Relaxed structures: Fm-3m Pd(100) on Pnma PtSi(011)

10 cells of Pd(100) on 2 of PtSi(011), with [011] along [100]; the film is strained by +1.8% and +0.8% in the plane and −2.0% along its normal. The learned potential PET-MAD placed the film on the substrate, for up to three pairs of terminations. DFT then relaxed up to 6 Å on each side of the interface, with the rest of the substrate held and the rest of the film rigid, and the same atoms of each slab alone.

The interface (Pd60Pt32Si32), relaxed in r2SCAN+rVV10:
124
Lattice="5.6106 0 0 0 13.8836 0 0 0 35.84" pbc="T T F"
Si 4.641 3.049 6.832
Si 3.775 6.523 6.837
Si 4.641 9.991 6.832
Si 3.775 13.465 6.837
Pt 2.801 1.65 7.646
Pt 5.607 5.12 7.649
Pt 2.801 8.592 7.646
Pt 5.607 12.062 7.649
Pt 5.565 1.035 7.884
Pt 2.845 4.506 7.879
Pt 5.565 7.977 7.884
Pt 2.845 11.448 7.879
Si 1.015 3.086 8.61
Si 1.785 6.557 8.614
Si 1.015 10.027 8.61
Si 1.785 13.499 8.614
Si 3.838 1.318 9.762
Si 4.578 4.788 9.765
Si 3.838 8.26 9.762
Si 4.578 11.73 9.765
Pt 2.805 3.368 10.632
Pt 5.609 6.839 10.635
Pt 2.805 10.31 10.632
Pt 5.609 13.781 10.635
Pt 0.022 2.785 10.896
Pt 2.782 6.256 10.894
Pt 0.022 9.727 10.896
Pt 2.782 13.198 10.894
Si 1.81 1.371 11.769
Si 0.995 4.842 11.769
Si 1.81 8.313 11.769
Si 0.995 11.784 11.769
Si 3.797 3.122 12.845
Si 4.602 6.579 12.848
Si 3.807 10.055 12.836
Si 4.614 13.537 12.837
Pt 5.594 1.725 13.673
Pt 2.825 5.163 13.703
Pt 5.58 8.635 13.683
Pt 2.836 12.122 13.68
Pt 2.807 1.131 13.925
Pt 2.782 8.05 13.942
Pt 0.019 11.526 13.926
Pt 0.013 4.594 13.963
Si 1.794 10.12 14.809
Si 1.036 13.604 14.764
Si 1.725 3.15 14.862
Si 1.021 6.64 14.875
Si 4.684 1.44 16.043
Si 3.792 4.875 16.019
Si 4.625 8.348 15.982
Si 3.814 11.785 15.98
Pt 0.094 10.417 16.62
Pt 2.831 13.858 16.554
Pt 2.75 6.917 16.706
Pt 5.587 3.52 16.753
Pt 0.034 13.255 16.81
Pt 2.76 2.833 16.91
Pt 2.875 9.765 16.866
Pt 5.574 6.401 16.979
Si 1.75 4.885 17.786
Si 1.078 8.535 17.927
Si 1.608 11.844 18.13
Si 1.462 0.989 18.245
Pd 5.582 2.265 19.366
Pd 2.779 7.765 19.412
Pd 0.116 10.436 19.408
Pd 3.007 13.332 19.359
Pd 0.123 4.968 19.473
Pd 2.958 10.526 19.513
Pd 0.153 13.285 19.539
Pd 2.888 2.262 19.578
Pd 3.009 5 19.629
Pd 5.504 7.671 19.613
Pd 4.325 11.916 21.448
Pd 1.498 0.82 21.45
Pd 4.313 0.805 21.452
Pd 1.471 3.594 21.481
Pd 4.335 3.569 21.512
Pd 1.472 6.364 21.481
Pd 4.263 6.363 21.548
Pd 1.474 9.128 21.461
Pd 4.265 9.151 21.487
Pd 1.533 11.901 21.45
Pd 0.099 2.181 23.395
Pd 2.893 2.183 23.389
Pd 0.093 4.972 23.414
Pd 2.879 4.961 23.404
Pd 0.086 7.761 23.398
Pd 2.873 7.759 23.408
Pd 0.096 10.533 23.383
Pd 2.891 10.533 23.389
Pd 0.106 13.296 23.374
Pd 2.905 13.305 23.372
Pd 1.492 0.807 25.284
Pd 4.297 0.807 25.284
Pd 1.492 3.583 25.284
Pd 4.297 3.583 25.284
Pd 1.492 6.36 25.284
Pd 4.297 6.36 25.284
Pd 1.492 9.137 25.284
Pd 4.297 9.137 25.284
Pd 1.492 11.914 25.284
Pd 4.297 11.914 25.284
Pd 0.089 2.195 27.174
Pd 2.895 2.195 27.174
Pd 0.089 4.971 27.174
Pd 2.895 4.971 27.174
Pd 0.089 7.748 27.174
Pd 2.895 7.748 27.174
Pd 0.089 10.525 27.174
Pd 2.895 10.525 27.174
Pd 0.089 13.302 27.174
Pd 2.895 13.302 27.174
Pd 1.493 0.807 29.053
Pd 4.298 0.807 29.053
Pd 1.493 3.584 29.053
Pd 4.298 3.584 29.053
Pd 1.493 6.36 29.053
Pd 4.298 6.36 29.053
Pd 1.493 9.137 29.053
Pd 4.298 9.137 29.053
Pd 1.493 11.914 29.053
Pd 4.298 11.914 29.053

The strained slab of Fm-3m Pd(100) alone (Pd60), relaxed in r2SCAN+rVV10:
60
Lattice="5.6106 0 0 0 13.8836 0 0 0 23.04" pbc="T T F"
Pd 0.093 2.193 6.807
Pd 2.898 2.194 6.806
Pd 0.094 4.97 6.807
Pd 2.899 4.972 6.806
Pd 0.093 7.747 6.805
Pd 2.898 7.747 6.806
Pd 0.098 10.524 6.806
Pd 2.901 10.523 6.807
Pd 0.09 13.303 6.805
Pd 2.896 13.301 6.805
Pd 1.493 0.802 8.685
Pd 4.297 0.805 8.687
Pd 1.493 3.581 8.686
Pd 4.298 3.58 8.686
Pd 1.493 6.358 8.686
Pd 4.299 6.357 8.686
Pd 1.495 9.132 8.687
Pd 4.301 9.134 8.686
Pd 1.494 11.909 8.685
Pd 4.298 11.911 8.684
Pd 0.09 2.189 10.576
Pd 2.894 2.191 10.577
Pd 0.09 4.966 10.577
Pd 2.895 4.968 10.576
Pd 0.089 7.744 10.577
Pd 2.896 7.744 10.576
Pd 0.091 10.521 10.576
Pd 2.897 10.52 10.576
Pd 0.088 13.296 10.575
Pd 2.894 13.297 10.576
Pd 1.492 0.8 12.466
Pd 4.298 0.8 12.466
Pd 1.492 3.577 12.466
Pd 4.298 3.577 12.466
Pd 1.492 6.354 12.466
Pd 4.298 6.354 12.466
Pd 1.492 9.131 12.466
Pd 4.298 9.131 12.466
Pd 1.492 11.907 12.466
Pd 4.298 11.907 12.466
Pd 0.09 2.188 14.356
Pd 2.895 2.188 14.356
Pd 0.09 4.965 14.356
Pd 2.895 4.965 14.356
Pd 0.09 7.742 14.356
Pd 2.895 7.742 14.356
Pd 0.09 10.519 14.356
Pd 2.895 10.519 14.356
Pd 0.09 13.295 14.356
Pd 2.895 13.295 14.356
Pd 1.493 0.801 16.235
Pd 4.299 0.801 16.235
Pd 1.493 3.578 16.235
Pd 4.299 3.578 16.235
Pd 1.493 6.354 16.235
Pd 4.299 6.354 16.235
Pd 1.493 9.131 16.235
Pd 4.299 9.131 16.235
Pd 1.493 11.908 16.235
Pd 4.299 11.908 16.235
